Relaxed structures from a DFT study of a free-standing 3.01 nm thick (110) film of CoSi2 (Fm-3m); 16 atomic layers

They can include metastable forms, forms that only their symmetry keeps from distorting, and reference structures, such as a clean host or a free molecule. Many lattices were held, and may come from another functional.

A film (16 Co and 32 Si atoms), relaxed in PBEsol:
48
Lattice="3.757 0 0 0 5.3132 0 0 0 43.2" pbc="T T F"
Co 1.878 2.657 7.497
Si 0 1.341 7.576
Si 0 3.972 7.576
Co 0 0 9.408
Si 1.878 1.339 9.373
Si 1.878 3.974 9.373
Si 0 1.337 11.277
Co 1.878 2.657 11.256
Si 0 3.976 11.277
Co 0 0 13.141
Si 1.878 1.328 13.142
Si 1.878 3.985 13.142
Si 0 1.328 15.025
Co 1.878 2.657 15.02
Si 0 3.985 15.025
Co 0 0 16.898
Si 1.878 1.33 16.9
Si 1.878 3.983 16.9
Si 0 1.327 18.779
Co 1.878 2.657 18.782
Si 0 3.986 18.779
Co 0 0 20.659
Si 1.878 1.326 20.66
Si 1.878 3.987 20.66
Si 0 1.33 22.54
Co 1.878 2.657 22.541
Si 0 3.983 22.54
Co 0 0 24.418
Si 1.878 1.329 24.421
Si 1.878 3.984 24.421
Si 0 1.327 26.3
Co 1.878 2.657 26.302
Si 0 3.986 26.3
Co 0 0 28.18
Si 1.878 1.329 28.175
Si 1.878 3.985 28.175
Si 0 1.328 30.058
Co 1.878 2.657 30.059
Si 0 3.985 30.058
Co 0 0 31.944
Si 1.878 1.32 31.923
Si 1.878 3.993 31.923
Si 0 1.318 33.827
Co 1.878 2.657 33.792
Si 0 3.995 33.827
Si 1.878 1.315 35.624
Si 1.878 3.998 35.624
Co 0 0 35.703

A film (16 Co and 32 Si atoms), relaxed in r2SCAN:
48
Lattice="3.757 0 0 0 5.3132 0 0 0 43.2" pbc="T T F"
Co 1.878 2.657 7.49
Si 0 1.339 7.582
Si 0 3.974 7.582
Co 0 0 9.407
Si 1.878 1.339 9.371
Si 1.878 3.974 9.371
Si 0 1.337 11.278
Co 1.878 2.657 11.254
Si 0 3.977 11.278
Co 0 0 13.142
Si 1.878 1.329 13.142
Si 1.878 3.984 13.142
Si 0 1.33 15.025
Co 1.878 2.657 15.021
Si 0 3.983 15.025
Co 0 0 16.899
Si 1.878 1.33 16.901
Si 1.878 3.983 16.901
Si 0 1.328 18.779
Co 1.878 2.657 18.783
Si 0 3.986 18.779
Co 0 0 20.661
Si 1.878 1.328 20.659
Si 1.878 3.985 20.659
Si 0 1.329 22.541
Co 1.878 2.657 22.539
Si 0 3.984 22.541
Co 0 0 24.417
Si 1.878 1.329 24.421
Si 1.878 3.984 24.421
Si 0 1.326 26.299
Co 1.878 2.657 26.301
Si 0 3.987 26.299
Co 0 0 28.179
Si 1.878 1.327 28.175
Si 1.878 3.986 28.175
Si 0 1.328 30.058
Co 1.878 2.657 30.058
Si 0 3.985 30.058
Co 0 0 31.946
Si 1.878 1.32 31.922
Si 1.878 3.993 31.922
Si 0 1.317 33.829
Co 1.878 2.657 33.793
Si 0 3.996 33.829
Si 1.878 1.317 35.618
Si 1.878 3.996 35.618
Co 0 0 35.71
